Relaxed structures: P63/mmc BN(0001) on P63/mmc WSe2(0001)

12 cells of BN(0001) on 7 of WSe2(0001), with [01-10] along [5-4-10]; the film is strained by +0.7% and +0.7% in the plane and +0.5% along its normal. The learned potential PET-MAD placed the film on the substrate, for up to three pairs of terminations. DFT then relaxed up to 6 Å on each side of the interface, with the rest of the substrate held and the rest of the film rigid, and the same atoms of each slab alone.

The interface (72 B, 72 N, 56 Se and 28 W atoms), relaxed in r2SCAN+rVV10:
228
Lattice="-1.6497 8.5719 0 -6.5986 -5.7146 0 0 0 57.6" pbc="T T F"
Se -6.592 -1.912 7.193
Se -3.293 -1.912 7.193
Se -4.942 0.946 7.193
Se -1.643 0.946 7.193
Se -6.592 3.803 7.193
Se -3.293 3.803 7.193
Se -1.643 6.66 7.193
W -6.595 -3.817 8.856
W -4.945 -0.959 8.856
W -1.646 -0.959 8.856
W -6.595 1.898 8.856
W -3.296 1.898 8.856
W -4.945 4.755 8.856
W -1.646 4.755 8.856
Se -6.595 -1.912 10.517
Se -3.296 -1.912 10.517
Se -4.945 0.945 10.517
Se -1.646 0.945 10.517
Se -6.595 3.803 10.517
Se -3.296 3.803 10.517
Se -1.646 6.66 10.517
Se -6.599 -3.81 13.833
Se -4.949 -0.952 13.833
Se -1.65 -0.952 13.833
Se -6.599 1.905 13.833
Se -3.299 1.905 13.833
Se -4.949 4.762 13.833
Se -1.65 4.762 13.833
W -6.599 -1.905 15.499
W -3.299 -1.905 15.499
W -4.949 0.952 15.499
W -1.65 0.952 15.499
W -6.599 3.81 15.499
W -3.299 3.81 15.499
W -1.65 6.667 15.499
Se -6.599 -3.81 17.165
Se -4.949 -0.952 17.165
Se -1.65 -0.952 17.165
Se -6.599 1.905 17.165
Se -3.299 1.905 17.165
Se -4.949 4.762 17.165
Se -1.65 4.762 17.165
Se -6.599 -1.905 20.375
Se -3.299 -1.905 20.375
Se -4.949 0.952 20.375
Se -1.65 0.952 20.375
Se -6.599 3.81 20.375
Se -3.299 3.81 20.375
Se -1.65 6.667 20.375
W -6.599 -3.81 22.041
W -4.949 -0.952 22.041
W -1.65 -0.952 22.041
W -6.599 1.905 22.041
W -3.299 1.905 22.041
W -4.949 4.762 22.041
W -1.65 4.762 22.041
Se -6.599 -1.905 23.707
Se -3.299 -1.905 23.707
Se -4.949 0.952 23.707
Se -1.65 0.952 23.707
Se -6.599 3.81 23.707
Se -3.299 3.81 23.707
Se -1.65 6.667 23.707
Se -6.601 -3.808 26.95
Se -4.949 -0.951 26.951
Se -1.65 -0.95 26.952
Se -6.598 1.904 26.951
Se -3.301 1.905 26.951
Se -4.948 4.763 26.952
Se -1.651 4.762 26.952
W -6.598 -1.906 28.618
W -3.299 -1.905 28.618
W -4.95 0.952 28.619
W -1.65 0.953 28.618
W -6.601 3.809 28.615
W -3.3 3.809 28.619
W -1.65 6.667 28.618
Se -6.597 -3.81 30.283
Se -4.948 -0.953 30.283
Se -1.649 -0.95 30.283
Se -6.6 1.908 30.282
Se -3.301 1.904 30.284
Se -4.954 4.762 30.282
Se -1.649 4.761 30.283
B -6.38 -5.273 33.732
N -5.278 -4.321 33.729
B -5.554 -2.891 33.734
N -6.929 -2.414 33.731
N -4.455 -1.939 33.745
B -7.203 -0.985 33.746
B -4.728 -0.51 33.738
N -6.103 -0.033 33.736
B -2.254 -0.036 33.744
N -3.628 0.442 33.735
N -1.156 0.919 33.728
B -6.38 1.395 33.738
N -7.755 1.871 33.744
B -3.904 1.87 33.74
N -5.279 2.347 33.738
B -1.43 2.348 33.734
N -2.804 2.823 33.749
B -5.553 3.776 33.748
B -3.08 -2.415 33.767
N -1.978 -1.464 33.773
B -3.08 4.251 33.769
N -4.455 4.728 33.775
N -1.98 5.203 33.774
B -2.253 6.631 33.767
N -6.393 -5.267 37.022
B -5.291 -4.316 37.022
N -5.565 -2.887 37.022
B -6.939 -2.409 37.022
N -3.093 -2.409 37.025
B -4.467 -1.932 37.023
B -1.992 -1.458 37.024
N -7.216 -0.982 37.023
N -4.742 -0.503 37.022
B -6.117 -0.028 37.024
N -2.268 -0.029 37.023
B -3.642 0.448 37.023
B -1.169 0.925 37.022
N -6.392 1.4 37.022
B -7.766 1.877 37.023
N -3.917 1.876 37.022
B -5.292 2.352 37.023
N -1.442 2.355 37.022
B -2.818 2.829 37.023
N -5.565 3.781 37.023
N -3.091 4.258 37.025
B -4.465 4.734 37.024
B -1.991 5.21 37.024
N -2.266 6.639 37.025
B -6.384 -5.273 40.277
N -5.284 -4.321 40.277
B -5.559 -2.892 40.277
N -6.934 -2.416 40.277
B -3.085 -2.416 40.277
N -4.459 -1.94 40.277
N -1.985 -1.464 40.277
B -7.209 -0.988 40.277
B -4.734 -0.511 40.277
N -6.109 -0.035 40.277
B -2.26 -0.035 40.277
N -3.635 0.441 40.277
N -1.16 0.917 40.277
B -6.384 1.393 40.277
N -7.759 1.87 40.277
B -3.909 1.87 40.277
N -5.284 2.346 40.277
B -1.435 2.346 40.277
N -2.81 2.822 40.277
B -5.559 3.775 40.277
B -3.085 4.251 40.277
N -4.459 4.727 40.277
N -1.985 5.203 40.277
B -2.26 6.632 40.277
N -6.384 -5.273 43.53
B -5.284 -4.321 43.53
N -5.559 -2.892 43.53
B -6.934 -2.416 43.53
N -3.085 -2.416 43.53
B -4.459 -1.94 43.53
B -1.985 -1.464 43.53
N -7.209 -0.988 43.53
N -4.734 -0.511 43.53
B -6.109 -0.035 43.53
N -2.26 -0.035 43.53
B -3.635 0.441 43.53
B -1.16 0.917 43.53
N -6.384 1.393 43.53
B -7.759 1.87 43.53
N -3.909 1.87 43.53
B -5.284 2.346 43.53
N -1.435 2.346 43.53
B -2.81 2.822 43.53
N -5.559 3.775 43.53
N -3.085 4.251 43.53
B -4.459 4.727 43.53
B -1.985 5.203 43.53
N -2.26 6.632 43.53
B -6.391 -5.286 46.913
N -5.292 -4.333 46.912
B -5.566 -2.905 46.913
N -6.941 -2.428 46.912
B -3.092 -2.428 46.913
N -4.467 -1.952 46.912
N -1.992 -1.476 46.912
B -7.216 -1 46.913
B -4.741 -0.524 46.913
N -6.117 -0.047 46.912
B -2.267 -0.047 46.913
N -3.642 0.429 46.912
N -1.168 0.905 46.912
B -6.391 1.381 46.913
N -7.766 1.858 46.912
B -3.916 1.857 46.913
N -5.292 2.334 46.912
B -1.442 2.334 46.913
N -2.817 2.81 46.912
B -5.566 3.762 46.913
B -3.092 4.239 46.913
N -4.467 4.715 46.912
N -1.992 5.191 46.912
B -2.267 6.62 46.913
N -6.37 -5.271 50.252
B -5.27 -4.319 50.251
N -5.545 -2.89 50.252
B -6.92 -2.414 50.251
N -3.071 -2.414 50.252
B -4.445 -1.938 50.251
B -1.971 -1.461 50.251
N -7.195 -0.985 50.252
N -4.72 -0.509 50.252
B -6.095 -0.033 50.251
N -2.246 -0.033 50.252
B -3.62 0.443 50.251
B -1.146 0.92 50.251
N -6.37 1.396 50.252
B -7.745 1.872 50.251
N -3.895 1.872 50.252
B -5.27 2.348 50.251
N -1.421 2.348 50.252
B -2.796 2.825 50.251
N -5.545 3.777 50.252
N -3.071 4.253 50.252
B -4.445 4.729 50.251
B -1.971 5.206 50.251
N -2.246 6.634 50.252

The strained slab of P63/mmc BN(0001) alone (72 B and 72 N atoms), relaxed in r2SCAN+rVV10:
144
Lattice="-1.6497 8.5719 0 -6.5986 -5.7146 0 0 0 30.24" pbc="T T F"
B -6.381 -5.267 6.772
N -5.282 -4.314 6.771
B -5.556 -2.885 6.772
N -6.932 -2.409 6.771
B -3.082 -2.409 6.772
N -4.457 -1.933 6.771
N -1.982 -1.456 6.772
B -7.205 -0.98 6.772
B -4.731 -0.505 6.772
N -6.106 -0.028 6.771
B -2.256 -0.028 6.772
N -3.632 0.448 6.771
N -1.157 0.924 6.772
B -6.381 1.4 6.772
N -7.757 1.877 6.771
B -3.907 1.876 6.772
N -5.282 2.353 6.771
B -1.432 2.353 6.772
N -2.808 2.828 6.771
B -5.556 3.782 6.772
B -3.081 4.257 6.772
N -4.457 4.734 6.771
N -1.982 5.21 6.771
B -2.257 6.639 6.772
N -6.386 -5.268 10.116
B -5.287 -4.315 10.117
N -5.561 -2.886 10.116
B -6.936 -2.411 10.116
N -3.086 -2.411 10.116
B -4.461 -1.934 10.116
B -1.987 -1.458 10.116
N -7.211 -0.983 10.116
N -4.737 -0.506 10.116
B -6.112 -0.03 10.116
N -2.263 -0.03 10.116
B -3.637 0.447 10.116
B -1.162 0.923 10.116
N -6.386 1.399 10.116
B -7.761 1.875 10.115
N -3.912 1.875 10.116
B -5.286 2.351 10.116
N -1.437 2.351 10.116
B -2.812 2.827 10.115
N -5.562 3.78 10.116
N -3.087 4.256 10.116
B -4.462 4.732 10.116
B -1.987 5.208 10.116
N -2.262 6.637 10.116
B -6.392 -5.263 13.494
N -5.292 -4.311 13.494
B -5.567 -2.882 13.494
N -6.942 -2.406 13.494
B -3.093 -2.406 13.494
N -4.468 -1.93 13.494
N -1.993 -1.454 13.494
B -7.217 -0.977 13.494
B -4.742 -0.501 13.494
N -6.117 -0.025 13.494
B -2.268 -0.025 13.494
N -3.643 0.451 13.494
N -1.168 0.927 13.494
B -6.392 1.404 13.494
N -7.767 1.88 13.494
B -3.918 1.88 13.494
N -5.292 2.356 13.494
B -1.443 2.356 13.494
N -2.818 2.832 13.494
B -5.567 3.785 13.494
B -3.093 4.261 13.494
N -4.468 4.737 13.494
N -1.993 5.213 13.494
B -2.268 6.642 13.494
N -6.392 -5.263 16.747
B -5.292 -4.311 16.747
N -5.567 -2.882 16.747
B -6.942 -2.406 16.747
N -3.093 -2.406 16.747
B -4.468 -1.93 16.747
B -1.993 -1.454 16.747
N -7.217 -0.977 16.747
N -4.742 -0.501 16.747
B -6.117 -0.025 16.747
N -2.268 -0.025 16.747
B -3.643 0.451 16.747
B -1.168 0.927 16.747
N -6.392 1.404 16.747
B -7.767 1.88 16.747
N -3.918 1.88 16.747
B -5.292 2.356 16.747
N -1.443 2.356 16.747
B -2.818 2.832 16.747
N -5.567 3.785 16.747
N -3.093 4.261 16.747
B -4.468 4.737 16.747
B -1.993 5.213 16.747
N -2.268 6.642 16.747
B -6.399 -5.275 20.129
N -5.3 -4.323 20.129
B -5.574 -2.894 20.129
N -6.95 -2.418 20.129
B -3.1 -2.418 20.129
N -4.475 -1.942 20.129
N -2.001 -1.465 20.129
B -7.224 -0.99 20.129
B -4.749 -0.513 20.129
N -6.125 -0.037 20.129
B -2.275 -0.037 20.129
N -3.65 0.439 20.129
N -1.176 0.916 20.129
B -6.399 1.392 20.129
N -7.774 1.868 20.129
B -3.925 1.868 20.129
N -5.3 2.344 20.129
B -1.45 2.344 20.129
N -2.825 2.82 20.129
B -5.574 3.773 20.129
B -3.1 4.249 20.129
N -4.475 4.725 20.129
N -2.001 5.202 20.129
B -2.275 6.63 20.129
N -6.378 -5.261 23.469
B -5.278 -4.308 23.467
N -5.553 -2.88 23.469
B -6.928 -2.404 23.467
N -3.079 -2.404 23.469
B -4.453 -1.927 23.467
B -1.979 -1.451 23.467
N -7.203 -0.975 23.469
N -4.729 -0.499 23.469
B -6.103 -0.023 23.467
N -2.254 -0.022 23.469
B -3.629 0.454 23.467
B -1.154 0.93 23.467
N -6.378 1.406 23.469
B -7.753 1.882 23.467
N -3.904 1.882 23.469
B -5.278 2.359 23.467
N -1.429 2.359 23.469
B -2.804 2.835 23.467
N -5.553 3.787 23.469
N -3.079 4.263 23.469
B -4.453 4.74 23.467
B -1.979 5.216 23.467
N -2.254 6.645 23.469
